Relaxed point defects in Ag2CdSiSe4 (I-42m)

Each is one defect in a periodic cell, named by the atoms that it adds and removes. Nearby atoms may have rearranged, and its site needn't be the most stable one. Unless it was free, the lattice is the bulk crystal's, which may come from another functional.

One Se vacancy (Ag12Cd6Se23Si6, charge +2), relaxed in r2SCAN:
47
Lattice="2.916 -8.7479 -6.0495 2.916 8.7479 -6.0495 8.7479 -2.916 6.0495" pbc="T T T"
Ag 5.827 -2.868 -9.048
Se 7.075 -4.557 -7.525
Se 4.485 -1.285 -7.41
Se 10.18 -1.244 -7.434
Se 4.634 4.354 -7.416
Si 5.819 -5.83 -6.085
Cd 8.723 -3.07 -6.12
Si 11.597 -0.026 -6.102
Si 5.412 -0.419 -5.598
Se 7.215 -6.973 -4.682
Se 10.44 -4.494 -4.683
Se 4.672 -4.402 -4.698
Se 12.885 -1.338 -4.728
Se 7.244 -1.23 -4.687
Se 4.503 7.057 -4.733
Se 10.33 1.235 -4.645
Se 7.083 4.489 -4.637
Se 4.538 1.301 -4.541
Ag 6.293 -9.044 -3.56
Ag 2.604 -5.353 -3.58
Ag 8.894 -5.764 -3.016
Ag 11.618 -2.86 -3.005
Ag 5.928 -2.796 -2.982
Ag 2.813 -0.009 -2.97
Ag 11.748 2.751 -2.969
Ag 8.78 0.026 -2.9
Ag 5.904 2.905 -2.912
Ag 8.609 5.854 -2.926
Se 9.988 -7.54 -1.454
Se 10.04 4.153 -1.474
Se 7.571 -4.132 -1.449
Se 4.198 -1.636 -1.397
Se 1.564 1.653 -1.378
Se 10.086 -1.597 -1.327
Se 7.459 1.592 -1.324
Cd 11.535 -5.949 -0.008
Si 2.93 -2.962 -0.042
Si 8.793 -2.886 0.043
Si 8.779 2.919 -0.006
Cd 5.819 -0.032 0.055
Cd 11.616 0.037 0.059
Cd 6.246 -5.424 0.365
Se 10.023 -4.253 1.417
Se 7.419 -1.7 1.433
Se 10.049 1.677 1.436
Ag 8.743 -0.024 2.929
Cd 8.711 -2.957 5.968

One Se vacancy (Ag12Cd6Se23Si6, charge -2), relaxed in r2SCAN:
47
Lattice="2.916 -8.7479 -6.0495 2.916 8.7479 -6.0495 8.7479 -2.916 6.0495" pbc="T T T"
Ag 5.895 -2.837 -9.135
Se 7.142 -4.605 -7.515
Se 4.416 -1.466 -7.458
Ag 7.897 0.652 -7.499
Se 4.753 4.451 -7.504
Se 10.031 -1.092 -7.434
Si 5.99 -0.201 -6.237
Si 5.83 -5.904 -6.144
Cd 3.105 2.881 -6.07
Cd 8.676 -2.973 -5.99
Si 11.547 -0.021 -6.039
Se 4.35 -4.732 -4.842
Se 4.7 1.18 -4.775
Se 6.933 -7.258 -4.683
Se 10.405 -4.585 -4.681
Se 12.967 -1.194 -4.693
Se 10.358 1.372 -4.663
Se 7.194 4.643 -4.657
Se 4.617 7.238 -4.667
Se 6.978 -1.531 -4.529
Ag 8.605 -5.906 -3.19
Ag 8.738 -0.115 -3.188
Ag 5.914 2.882 -3.162
Ag 11.759 -2.886 -3.079
Ag 3.044 -0.027 -3.135
Ag 5.601 -3.25 -3.044
Ag 11.732 2.835 -2.908
Ag 8.561 6.034 -2.872
Ag 4.064 -5.691 -2.364
Se 9.886 -7.554 -1.498
Se 7.631 -4.099 -1.459
Se 1.64 1.581 -1.545
Se 10.01 4.262 -1.462
Se 4.243 -1.651 -1.41
Se 10.141 -1.538 -1.395
Se 7.501 1.593 -1.447
Cd 5.821 -5.771 -0.315
Cd 11.467 -5.914 -0.113
Si 8.775 2.904 -0.058
Cd 11.666 -11.62 -0.019
Si 2.918 -2.874 0.025
Si 8.834 -2.842 -0.024
Cd 5.809 0.048 -0.008
Se 10.125 1.636 1.296
Se 10.025 -4.208 1.398
Se 7.445 -1.627 1.366
Ag 8.765 0.041 2.933

One Se vacancy (Ag12Cd6Se23Si6, charge +1, atomic moments summing to 0.6 μB), relaxed in r2SCAN:
47
Lattice="2.916 -8.7479 -6.0495 2.916 8.7479 -6.0495 8.7479 -2.916 6.0495" pbc="T T T"
Ag 5.773 -2.813 -8.949
Se 7.062 -4.564 -7.506
Se 10.211 -1.318 -7.451
Se 4.439 -1.258 -7.364
Se 4.631 4.349 -7.377
Si 5.809 -5.859 -6.091
Si 11.594 -0.042 -6.142
Si 5.858 5.783 -6.071
Cd 8.657 -3.053 -6.039
Cd 2.9 2.89 -5.897
Si 5.094 -0.775 -5.193
Se 7.363 -1.054 -4.837
Se 7.214 -6.974 -4.665
Se 10.421 -4.514 -4.674
Se 4.634 -4.44 -4.728
Se 12.885 -1.333 -4.749
Se 10.349 1.249 -4.684
Se 4.503 7.026 -4.694
Se 4.663 1.394 -4.576
Se 7.099 4.472 -4.632
Ag 2.549 -5.317 -3.571
Ag 6.298 -9.053 -3.54
Ag 5.886 -2.552 -3.225
Ag 2.935 -0.005 -3.171
Ag 11.629 -2.881 -3.017
Ag 11.772 2.716 -2.96
Ag 8.679 5.818 -2.967
Ag 8.821 -5.687 -2.945
Ag 8.8 0.005 -2.902
Ag 5.923 2.912 -2.844
Se 9.963 -7.558 -1.517
Se 7.454 -3.996 -1.509
Se 10.058 4.132 -1.451
Se 4.188 -1.625 -1.382
Se 1.629 1.553 -1.399
Se 10.111 -1.59 -1.315
Se 7.492 1.574 -1.306
Cd 11.544 -5.925 -0.143
Cd 11.648 5.771 -0.062
Si 8.774 -2.871 0.011
Si 8.785 2.906 0.022
Cd 5.812 -0.027 0.065
Cd 6.261 -5.412 0.317
Se 9.968 -4.281 1.368
Se 7.449 -1.662 1.435
Se 10.083 1.69 1.457
Ag 8.836 -0.044 2.973

One Se vacancy (Ag12Cd6Se23Si6, charge -1, atomic moments summing to 0.6 μB), relaxed in r2SCAN:
47
Lattice="2.916 -8.7479 -6.0495 2.916 8.7479 -6.0495 8.7479 -2.916 6.0495" pbc="T T T"
Ag 5.925 -2.831 -9.154
Se 7.131 -4.598 -7.502
Se 4.506 -1.374 -7.481
Se 10.081 -1.098 -7.469
Ag 7.918 0.61 -7.453
Se 4.726 4.432 -7.517
Si 5.84 -5.907 -6.122
Si 5.953 -0.121 -6.144
Si 11.577 -0.002 -6.065
Cd 3.031 2.883 -6.096
Cd 8.712 -2.98 -6.027
Se 4.369 -4.723 -4.801
Se 6.922 -7.272 -4.655
Se 10.422 -4.57 -4.683
Se 12.976 -1.163 -4.694
Se 4.646 1.217 -4.748
Se 10.332 1.368 -4.695
Se 7.164 4.603 -4.676
Se 4.642 7.234 -4.682
Se 6.999 -1.503 -4.57
Ag 8.649 -5.932 -3.236
Ag 8.731 -0.096 -3.179
Ag 11.761 -2.865 -3.103
Ag 2.995 -0.042 -3.104
Ag 5.905 2.875 -3.123
Ag 5.623 -3.255 -3.039
Ag 11.718 2.84 -2.944
Ag 8.585 5.983 -2.906
Ag 3.987 -5.738 -2.337
Se 9.93 -7.509 -1.492
Se 7.599 -4.17 -1.481
Se 1.635 1.599 -1.527
Se 10.026 4.255 -1.459
Se 4.247 -1.663 -1.428
Se 10.097 -1.589 -1.418
Se 7.495 1.585 -1.429
Cd 5.809 -5.745 -0.216
Cd 11.547 -5.873 -0.11
Si 8.781 2.904 -0.059
Cd 11.666 -11.617 -0.015
Si 2.908 -2.881 -0.006
Si 8.791 -2.873 -0.032
Cd 5.798 0.039 0.006
Se 10.124 1.643 1.311
Se 10.027 -4.216 1.372
Se 7.438 -1.643 1.365
Ag 8.761 0.038 2.927

One Ag vacancy (Ag11Cd6Se24Si6, charge -1), relaxed in r2SCAN:
47
Lattice="2.916 -8.7479 -6.0495 2.916 8.7479 -6.0495 8.7479 -2.916 6.0495" pbc="T T T"
Ag 5.839 -2.864 -9.081
Ag 8.664 0.133 -8.99
Se 6.913 1.396 -7.517
Se 4.722 4.431 -7.511
Se 7.114 -4.544 -7.44
Se 4.506 -1.311 -7.407
Se 10.346 -1.26 -7.449
Cd 8.75 -2.922 -6.052
Si 5.849 0.006 -6.067
Cd 2.994 2.936 -6.12
Cd 8.657 2.874 -6.12
Si 5.798 5.821 -6.063
Si 5.809 -5.819 -6.036
Cd 2.957 -3.009 -5.991
Cd 14.532 -2.828 -5.995
Si 11.673 -0.01 -6.033
Se 7.132 -7.127 -4.675
Se 10.357 1.325 -4.693
Se 4.559 7.171 -4.67
Se 4.417 -4.76 -4.589
Se 10.418 -4.525 -4.649
Se 7.113 -1.3 -4.649
Se 13.063 -1.083 -4.59
Se 4.535 1.256 -4.646
Se 7.13 4.578 -4.649
Ag 5.723 -3.017 -3.164
Ag 11.793 -2.828 -3.122
Ag 5.837 2.919 -3.061
Ag 8.722 -5.791 -3.032
Ag 2.917 -0.058 -3.029
Ag 8.788 -0.007 -3.026
Ag 11.747 2.809 -2.936
Se 10.007 -7.447 -1.411
Se 7.41 -4.179 -1.402
Se 4.228 -1.658 -1.392
Se 10.072 -1.663 -1.399
Se 1.65 1.61 -1.416
Se 7.469 1.634 -1.395
Se 10.074 4.21 -1.389
Si 8.758 -2.941 -0.01
Cd 5.834 -0.019 -0.009
Si 8.773 2.923 -0.003
Se 10.018 -4.257 1.385
Se 7.493 -1.623 1.387
Se 10.075 1.621 1.363
Ag 5.849 -2.891 3.045
Ag 8.768 0.025 3.037

One Cd vacancy (Ag12Cd5Se24Si6, charge -2), relaxed in r2SCAN:
47
Lattice="2.916 -8.7479 -6.0495 2.916 8.7479 -6.0495 8.7479 -2.916 6.0495" pbc="T T T"
Ag 5.925 -2.861 -9.184
Ag 8.649 -0.113 -9.195
Ag 5.728 2.864 -9.215
Se 7.135 -4.503 -7.459
Se 4.537 -1.302 -7.478
Se 10.355 -1.216 -7.478
Se 7.099 1.291 -7.496
Se 4.582 4.499 -7.466
Si 5.821 -5.844 -6.112
Cd 8.812 -2.912 -6.093
Si 5.829 -0.001 -6.09
Cd 8.723 2.894 -6.059
Cd 2.919 -2.931 -6.047
Si 11.681 -0.006 -6.004
Si 5.812 5.829 -6.012
Se 13.019 -1.369 -4.863
Se 4.457 7.173 -4.87
Se 10.383 -4.552 -4.656
Se 4.581 -4.528 -4.663
Se 7.146 -1.267 -4.697
Se 4.525 1.261 -4.679
Se 7.106 -7.097 -4.649
Se 10.379 1.338 -4.649
Se 7.163 4.547 -4.647
Ag 11.748 -2.811 -3.12
Ag 5.827 2.913 -3.051
Ag 8.761 -5.839 -3.037
Ag 5.866 -2.899 -3.044
Ag 8.77 0.02 -3.011
Ag 2.862 0.111 -2.922
Ag 11.59 2.981 -2.917
Ag 8.802 5.739 -2.89
Se 10.029 -7.448 -1.389
Se 7.469 -4.204 -1.379
Se 4.209 -1.665 -1.404
Se 10.046 -1.66 -1.385
Se 7.403 1.58 -1.369
Se 1.551 1.552 -1.21
Se 10.103 4.253 -1.202
Si 8.749 -2.923 0.039
Cd 5.777 -0.041 0.038
Cd 11.653 0.036 -0.012
Si 8.756 2.913 -0.041
Se 10.053 -4.205 1.426
Se 7.454 -1.646 1.434
Se 9.996 1.598 1.408
Ag 8.852 -0.072 3.112

One Cd vacancy (Ag12Cd5Se24Si6, charge -1, atomic moments summing to 0.7 μB), relaxed in r2SCAN:
47
Lattice="2.916 -8.7479 -6.0495 2.916 8.7479 -6.0495 8.7479 -2.916 6.0495" pbc="T T T"
Ag 5.904 -2.865 -9.177
Ag 8.648 -0.124 -9.186
Ag 5.724 2.866 -9.19
Se 7.129 -4.515 -7.473
Se 4.536 -1.293 -7.485
Se 10.37 -1.235 -7.493
Se 7.109 1.294 -7.503
Se 4.559 4.51 -7.475
Si 5.829 -5.838 -6.096
Cd 2.927 -2.922 -6.053
Cd 8.797 -2.914 -6.097
Si 5.83 -0.003 -6.092
Cd 8.729 2.887 -6.059
Si 5.809 5.834 -6.017
Se 13.026 -1.362 -4.855
Se 4.451 7.167 -4.861
Se 4.572 -4.532 -4.662
Se 10.382 -4.542 -4.66
Se 7.147 -1.267 -4.699
Se 4.527 1.263 -4.679
Se 10.401 1.333 -4.661
Se 7.165 4.55 -4.661
Se 7.108 -7.101 -4.644
Ag 11.741 -2.805 -3.117
Ag 5.837 2.906 -3.055
Ag 8.753 -5.823 -3.03
Ag 5.851 -2.887 -3.039
Ag 8.777 0.024 -3.02
Ag 2.827 0.125 -2.925
Ag 11.567 2.99 -2.903
Ag 8.814 5.719 -2.895
Se 10.06 -7.451 -1.424
Se 7.451 -4.201 -1.386
Se 10.039 -1.66 -1.394
Se 4.196 -1.633 -1.407
Se 7.416 1.585 -1.38
Se 1.541 1.521 -1.162
Se 10.115 4.272 -1.179
Si 8.783 -8.755 0.023
Si 8.746 -2.923 0.031
Cd 5.795 -0.028 0.044
Cd 11.644 0.018 -0.011
Si 8.746 2.91 -0.031
Se 10.041 -4.214 1.423
Se 7.464 -1.644 1.439
Se 9.995 1.598 1.404
Ag 8.9 -0.106 3.136

One Si vacancy (Ag12Cd6Se24Si5, charge -4), relaxed in r2SCAN:
47
Lattice="2.916 -8.7479 -6.0495 2.916 8.7479 -6.0495 8.7479 -2.916 6.0495" pbc="T T T"
Cd 5.8 -0.018 -11.907
Ag 5.637 -2.805 -9.037
Se 7.081 -4.502 -7.435
Se 10.345 -1.294 -7.415
Se 4.598 -1.203 -7.379
Se 7.044 1.194 -7.379
Se 4.547 4.534 -7.416
Cd 8.633 2.777 -6.231
Si 5.82 -5.795 -6.058
Si 11.638 -0.024 -6.02
Cd 8.602 -2.818 -5.853
Cd 3.055 2.809 -5.833
Se 7.181 -7.135 -4.758
Se 10.343 -4.565 -4.728
Se 4.542 -4.502 -4.7
Se 7.045 -1.22 -4.705
Se 4.642 1.219 -4.701
Se 7.138 4.544 -4.672
Se 12.923 -1.247 -4.565
Se 10.359 1.274 -4.648
Se 4.598 7.112 -4.584
Ag 6.023 -2.868 -3.08
Ag 8.726 -0.286 -3.079
Ag 2.982 0.25 -3.069
Ag 5.623 2.899 -3.091
Ag 5.797 -8.502 -2.975
Ag 3.159 -5.873 -2.952
Ag 8.728 -5.819 -3.015
Ag 11.718 -3.116 -2.989
Ag 8.716 5.862 -3.016
Se 4.165 -1.649 -1.472
Se 7.513 1.657 -1.533
Se 10.02 -7.486 -1.376
Se 10.066 4.226 -1.37
Se 7.456 -4.227 -1.316
Se 10.094 -1.642 -1.321
Se 1.557 1.595 -1.311
Cd 11.743 -5.725 -0.235
Cd 5.856 -0.001 -0.211
Si 2.927 -2.912 0.004
Si 8.785 -2.921 0.024
Si 8.728 2.896 -0.046
Se 10.031 1.62 1.329
Se 10.057 -4.191 1.42
Se 7.43 -1.599 1.352
Ag 8.784 -5.858 3.008
Ag 8.772 0.001 3.014

One Si vacancy (Ag12Cd6Se24Si5, charge -3, atomic moments summing to 0.7 μB), relaxed in r2SCAN:
47
Lattice="2.916 -8.7479 -6.0495 2.916 8.7479 -6.0495 8.7479 -2.916 6.0495" pbc="T T T"
Cd 5.815 0.004 -11.966
Ag 5.537 -2.705 -9.099
Se 7.047 -4.448 -7.491
Se 10.259 -1.191 -7.446
Se 4.677 4.434 -7.431
Se 4.562 -1.227 -7.295
Se 6.977 1.127 -7.108
Cd 8.652 2.815 -6.171
Si 5.831 -5.783 -6.103
Si 11.629 -0.019 -6.018
Si 5.84 5.829 -6.025
Cd 8.582 -2.771 -5.936
Cd 3.075 2.779 -5.919
Se 7.165 -7.114 -4.77
Se 10.33 -4.539 -4.773
Se 4.51 -4.511 -4.746
Se 7.06 -1.246 -4.578
Se 12.948 -1.237 -4.58
Se 4.617 1.261 -4.571
Se 10.39 1.301 -4.63
Se 7.177 4.593 -4.639
Se 4.585 7.132 -4.588
Ag 11.829 -3.201 -3.07
Ag 5.894 -2.928 -3.059
Ag 2.892 0.098 -3.116
Ag 5.705 2.987 -3.061
Ag 5.597 -8.262 -2.993
Ag 3.53 -6.111 -2.994
Ag 8.752 -5.809 -3.044
Ag 8.812 -0.238 -3.05
Ag 11.747 2.796 -2.912
Ag 8.694 5.937 -2.932
Se 7.511 1.65 -1.527
Se 9.997 -7.513 -1.417
Se 7.445 -4.232 -1.354
Se 10.126 -1.712 -1.351
Se 4.156 -1.637 -1.441
Se 1.587 1.611 -1.371
Se 10.07 4.235 -1.403
Cd 11.631 -5.738 -0.246
Cd 5.867 -0.007 -0.18
Si 8.736 2.908 -0.066
Si 8.764 -2.929 0.014
Se 10.056 1.614 1.283
Se 9.981 -4.251 1.418
Se 7.431 -1.608 1.354
Ag 8.785 0.02 2.974

One interstitial Se atom (Ag12Cd6Se25Si6, charge -2), relaxed in r2SCAN:
49
Lattice="2.916 -8.7479 -6.0495 2.916 8.7479 -6.0495 8.7479 -2.916 6.0495" pbc="T T T"
Ag 6.001 -2.682 -9.15
Se 6.963 -4.645 -7.647
Se 4.736 4.56 -7.513
Se 4.501 -1.413 -7.422
Se 10.283 -1.19 -7.379
Se 7.092 1.215 -7.392
Cd 8.489 -2.923 -6.328
Cd 3.043 2.796 -6.273
Si 5.637 -5.788 -6.135
Si 5.763 -0.081 -6.047
Cd 8.719 2.776 -5.9
Si 11.588 -0.035 -5.798
Se 10.57 -4.01 -5.122
Se 7.031 -6.866 -4.762
Se 4.533 -4.428 -4.664
Se 6.998 -1.433 -4.694
Se 4.492 1.224 -4.673
Se 4.676 7.312 -4.745
Se 7.229 4.665 -4.636
Se 12.896 -1.375 -4.45
Se 10.243 1.175 -4.378
Se 10.281 -7.172 -4.043
Ag 8.725 -5.04 -3.572
Ag 5.889 2.943 -3.218
Ag 6.017 -8.532 -3.068
Ag 3.037 -5.889 -3.103
Ag 8.551 -0.241 -2.976
Ag 11.553 -3.094 -2.876
Ag 2.864 0.057 -2.87
Ag 11.663 2.907 -2.941
Ag 5.913 -3.027 -2.805
Se 7.397 1.606 -1.539
Se 9.955 -1.745 -1.354
Se 1.368 1.633 -1.375
Se 9.937 4.055 -1.415
Se 7.525 -4.48 -1.339
Se 4.329 -1.527 -1.329
Se 9.855 -7.558 -1.135
Cd 11.524 -5.954 0.016
Si 2.996 -2.856 -0.013
Cd 11.392 5.728 -0.05
Si 8.752 -3.112 0.06
Cd 5.942 0.121 0.175
Si 8.503 2.648 0.243
Se 10.537 1.756 1.084
Se 7.542 -1.803 1.4
Se 10.116 -4.271 1.479
Ag 9.354 -0.104 2.53
Ag 5.936 -2.796 3.251

One interstitial Se atom (Ag12Cd6Se25Si6, charge -1, atomic moments summing to 0.7 μB), relaxed in r2SCAN:
49
Lattice="2.916 -8.7479 -6.0495 2.916 8.7479 -6.0495 8.7479 -2.916 6.0495" pbc="T T T"
Ag 5.999 -2.765 -9.12
Se 7.044 -4.647 -7.594
Se 4.711 4.576 -7.526
Se 4.513 -1.408 -7.436
Se 10.326 -1.179 -7.418
Se 7.08 1.24 -7.385
Cd 8.541 -2.841 -6.333
Cd 3.086 2.83 -6.259
Si 5.699 -5.783 -6.115
Cd 14.381 -2.976 -6.051
Si 5.765 -0.079 -6.049
Cd 8.708 2.8 -5.915
Si 11.616 -0.018 -5.848
Se 10.457 -4.063 -4.975
Se 7.023 -6.978 -4.744
Se 4.546 -4.451 -4.667
Se 6.999 -1.427 -4.691
Se 4.485 1.215 -4.674
Se 4.644 7.26 -4.725
Se 7.208 4.654 -4.644
Se 12.897 -1.358 -4.483
Se 10.275 1.2 -4.441
Se 10.315 -7.142 -4.153
Ag 8.661 -5.232 -3.474
Ag 5.879 2.919 -3.236
Ag 3.027 -5.889 -3.104
Ag 5.908 -8.58 -3.041
Ag 8.593 -0.223 -3.037
Ag 2.862 0.036 -2.908
Ag 11.631 2.907 -2.948
Ag 5.896 -3.033 -2.834
Ag 11.586 -3.01 -2.845
Ag 8.807 5.878 -2.807
Se 7.448 1.63 -1.581
Se 4.305 -1.543 -1.36
Se 1.445 1.626 -1.372
Se 7.505 -4.415 -1.312
Se 9.955 -1.686 -1.332
Se 9.963 4.084 -1.339
Se 9.911 -7.55 -1.196
Cd 11.551 -5.926 0.009
Si 2.988 -2.859 -0.02
Si 8.764 -3.058 0.07
Cd 5.953 0.1 0.057
Si 8.56 2.732 0.159
Se 10.472 1.693 1.166
Se 7.489 -1.795 1.424
Se 10.087 -4.272 1.474
Ag 9.202 -0.085 2.642

One interstitial Ag atom (Ag13Cd6Se24Si6, charge +1), relaxed in r2SCAN:
49
Lattice="2.916 -8.7479 -6.0495 2.916 8.7479 -6.0495 8.7479 -2.916 6.0495" pbc="T T T"
Ag 6.051 -2.784 -8.891
Se 4.537 4.551 -7.458
Se 7.199 -4.577 -7.409
Se 4.519 -1.309 -7.395
Se 10.287 -1.229 -7.414
Se 7.078 1.282 -7.432
Si 5.835 -5.832 -6.062
Cd 3.012 2.896 -6.06
Cd 8.717 -2.875 -5.999
Si 5.825 -0.011 -6.027
Si 11.656 0 -6.048
Cd 8.745 2.84 -6.047
Se 7.109 -7.118 -4.653
Se 4.579 -4.531 -4.669
Se 13.025 -1.222 -4.682
Se 7.17 4.573 -4.701
Se 4.54 7.136 -4.697
Se 10.358 -4.504 -4.629
Se 7.132 -1.241 -4.609
Se 4.483 1.216 -4.63
Se 10.362 1.252 -4.629
Ag 5.691 3.028 -3.252
Ag 11.898 -2.99 -3.186
Ag 5.773 -8.712 -3.06
Ag 8.773 -5.864 -3.025
Ag 2.968 -5.773 -3.007
Ag 5.877 -2.923 -3.041
Ag 2.842 -0.029 -2.973
Ag 11.638 2.895 -3.041
Ag 8.758 0.012 -2.897
Ag 8.565 5.795 -2.85
Se 10.039 -7.508 -1.425
Se 7.429 -4.286 -1.416
Se 10.114 -1.827 -1.435
Se 4.198 -1.658 -1.439
Se 1.608 1.682 -1.435
Se 7.36 1.807 -1.426
Se 10.062 4.241 -1.407
Cd 11.642 -5.909 -0.011
Si 8.735 -3.059 -0.008
Si 2.917 -2.913 -0.014
Cd 0.025 0.045 -0.036
Cd 5.718 -0.009 -0.025
Ag 8.776 0.012 0
Si 8.752 3.025 0.008
Se 10.048 -4.272 1.399
Se 7.363 -1.804 1.402
Se 10.153 1.822 1.434
Ag 8.743 0.012 2.883

One interstitial Cd atom (Ag12Cd7Se24Si6, charge +2), relaxed in r2SCAN:
49
Lattice="2.916 -8.7479 -6.0495 2.916 8.7479 -6.0495 8.7479 -2.916 6.0495" pbc="T T T"
Ag 8.574 0.018 -9.129
Ag 6.058 -2.808 -8.834
Se 4.545 4.566 -7.491
Se 7.232 -4.596 -7.388
Se 4.505 -1.311 -7.387
Se 10.249 -1.169 -7.419
Se 7.05 1.291 -7.409
Cd 2.931 -8.66 -6.066
Cd 3.191 2.838 -6.089
Si 5.828 -5.806 -6.045
Cd 8.735 -2.852 -6.009
Si 5.825 -0.029 -6.014
Si 11.641 0.02 -6.045
Cd 8.729 2.829 -6.036
Si 5.809 5.824 -6.045
Se 4.574 -4.502 -4.666
Se 13.014 -1.187 -4.676
Se 7.168 4.576 -4.69
Se 4.473 7.103 -4.703
Se 7.052 -7.086 -4.582
Se 10.375 -4.448 -4.594
Se 7.13 -1.263 -4.602
Se 4.487 1.155 -4.573
Se 10.374 1.288 -4.616
Ag 5.667 3.032 -3.277
Ag 11.937 -2.945 -3.152
Ag 2.992 -5.768 -3.018
Ag 8.78 -5.832 -3.046
Ag 5.884 -2.93 -3.029
Ag 8.707 0.084 -2.969
Ag 11.607 2.93 -3.004
Ag 2.792 -0.047 -2.923
Ag 8.497 5.841 -2.84
Se 10.009 -7.467 -1.419
Se 7.418 -4.295 -1.407
Se 10.083 -1.78 -1.4
Se 4.171 -1.692 -1.445
Se 1.612 1.703 -1.421
Se 10.041 4.308 -1.417
Se 7.338 1.811 -1.35
Cd 11.635 -5.911 -0.009
Si 8.724 -3.111 0.007
Cd 5.516 -0.024 0.039
Cd 8.739 0.02 0.009
Si 8.752 3.12 0.019
Se 10.042 -4.277 1.416
Se 7.365 -1.772 1.401
Se 10.158 1.806 1.374
Ag 8.749 0.076 2.963

One interstitial Cd atom (Ag12Cd7Se24Si6, charge +1, atomic moments summing to 0.6 μB), relaxed in r2SCAN:
49
Lattice="2.916 -8.7479 -6.0495 2.916 8.7479 -6.0495 8.7479 -2.916 6.0495" pbc="T T T"
Ag 8.572 0.017 -9.131
Ag 6.05 -2.828 -8.839
Se 4.542 4.562 -7.481
Se 7.245 -4.598 -7.385
Se 4.504 -1.309 -7.396
Se 10.252 -1.166 -7.422
Se 7.038 1.282 -7.41
Cd 2.953 -8.65 -6.074
Cd 3.162 2.831 -6.081
Si 5.811 5.827 -6.059
Si 5.831 -5.796 -6.039
Cd 8.733 -2.844 -6.004
Si 5.819 -0.04 -6.01
Cd 8.708 2.817 -6.029
Se 4.569 -4.494 -4.668
Se 13.018 -1.183 -4.686
Se 7.162 4.586 -4.687
Se 4.474 7.097 -4.702
Se 7.038 -7.077 -4.583
Se 10.368 -4.428 -4.595
Se 7.129 -1.268 -4.601
Se 4.496 1.143 -4.57
Se 10.371 1.282 -4.615
Ag 5.689 3.013 -3.27
Ag 8.773 -5.827 -3.056
Ag 11.916 -2.918 -3.142
Ag 2.988 -5.759 -3.014
Ag 5.878 -2.926 -3.019
Ag 8.713 0.064 -2.953
Ag 11.61 2.924 -2.996
Ag 2.793 -0.048 -2.931
Ag 8.517 5.856 -2.852
Se 10.004 -7.468 -1.428
Se 7.393 -4.322 -1.402
Se 10.058 -1.808 -1.404
Se 4.167 -1.688 -1.442
Se 1.624 1.714 -1.426
Se 7.373 1.836 -1.367
Se 10.061 4.332 -1.413
Si 8.725 -8.722 -0.001
Cd 11.635 -5.912 -0.008
Si 8.714 -3.14 0.009
Cd 5.551 -0.001 0.022
Cd 8.742 0.021 0.014
Si 8.76 3.144 0.021
Se 10.05 -4.299 1.414
Se 7.382 -1.793 1.407
Se 10.143 1.825 1.392
Ag 8.745 0.062 2.954

One interstitial Si atom (Ag12Cd6Se24Si7, charge +4), loosely relaxed in r2SCAN:
49
Lattice="2.916 -8.7479 -6.0495 2.916 8.7479 -6.0495 8.7479 -2.916 6.0495" pbc="T T T"
Ag 8.554 -0.24 -9.171
Ag 5.813 2.833 -9.052
Ag 5.887 -3.072 -8.892
Se 7.15 1.245 -7.478
Se 4.433 4.466 -7.541
Se 4.585 -1.34 -7.39
Se 10.26 -1.247 -7.412
Se 7.228 -4.616 -7.298
Cd 2.968 -8.678 -6.075
Si 5.727 5.67 -6.115
Si 5.807 -5.811 -5.96
Cd 2.906 -2.861 -5.986
Si 5.869 0.011 -6.032
Si 11.562 0.037 -6.044
Cd 8.649 -2.818 -5.942
Se 10.588 -4.287 -4.711
Se 12.963 -1.218 -4.732
Se 4.592 1.338 -4.668
Se 10.34 1.379 -4.669
Se 7.192 4.554 -4.701
Se 4.361 6.925 -4.73
Se 4.463 -4.537 -4.631
Se 7.067 -1.247 -4.538
Se 6.957 -6.969 -4.318
Ag 9.354 -6.231 -3.488
Ag 3.141 -0.119 -3.105
Ag 5.811 3.012 -3.089
Ag 5.942 -3.089 -3.005
Ag 11.968 -2.814 -2.951
Ag 8.676 0.163 -3.05
Se 10.111 4.493 -1.68
Se 7.719 -4.389 -1.609
Se 10.067 -1.559 -1.602
Se 4.179 -1.827 -1.42
Se 1.894 1.464 -1.354
Se 10.088 -7.497 -1.337
Se 7.527 1.743 -1.216
Si 8.914 -2.983 -0.283
Cd 5.88 -5.803 -0.161
Si 8.924 3.311 -0.206
Cd 11.708 -0.136 -0.101
Cd 4.756 -0.521 0.73
Si 7.772 1.007 1.018
Se 7.549 -1.325 1.18
Se 10.012 1.749 1.234
Se 10.026 -4.053 1.363
Ag 5.687 -2.517 2.831
Ag 8.795 -5.781 2.92
Ag 8.517 -0.639 3.558

One interstitial Si atom (Ag12Cd6Se24Si7, charge +2), loosely relaxed in r2SCAN:
49
Lattice="2.916 -8.7479 -6.0495 2.916 8.7479 -6.0495 8.7479 -2.916 6.0495" pbc="T T T"
Ag 5.841 -2.863 -9.273
Ag 5.864 2.973 -8.952
Se 6.996 -4.572 -7.616
Se 4.671 -1.235 -7.546
Se 7.219 1.337 -7.422
Se 4.534 4.548 -7.354
Se 10.395 -1.282 -7.252
Si 5.664 -5.794 -6.228
Si 5.902 0.026 -6.08
Cd 2.949 8.705 -6.052
Cd 2.911 2.883 -6.011
Cd 8.428 -3.249 -5.874
Cd 3.185 -2.641 -5.928
Si 11.683 0.013 -5.777
Se 7.018 -7.097 -4.885
Se 4.476 -4.562 -4.713
Se 7.195 -1.261 -4.673
Se 4.581 1.254 -4.675
Se 10.333 -4.589 -4.625
Se 13.051 -1.29 -4.565
Se 7.196 4.653 -4.597
Se 4.654 7.214 -4.635
Se 10.357 1.319 -4.526
Ag 8.623 -5.988 -3.113
Ag 11.681 -2.956 -3.085
Ag 5.872 -2.934 -3.117
Ag 2.9 -0.008 -3.072
Ag 5.855 2.955 -3.138
Si 8.698 -8.784 -2.971
Ag 5.992 -8.626 -2.984
Ag 8.749 -0.033 -2.911
Ag 11.679 2.932 -2.909
Se 7.469 -4.276 -1.477
Se 4.197 -1.674 -1.486
Se 1.49 1.612 -1.531
Se 10.11 -1.688 -1.423
Se 7.409 1.664 -1.443
Se 9.998 4.229 -1.361
Se 9.983 -7.47 -1.274
Si 8.836 -3.038 -0.117
Cd 5.8 -0.031 -0.149
Si 2.955 -2.888 0.015
Si 8.7 2.893 -0.015
Cd 5.845 -5.76 0.062
Se 7.488 -1.703 1.196
Se 10.021 -4.294 1.372
Se 9.973 1.603 1.383
Ag 8.557 -0.038 2.928
Ag 5.97 -2.746 3.076
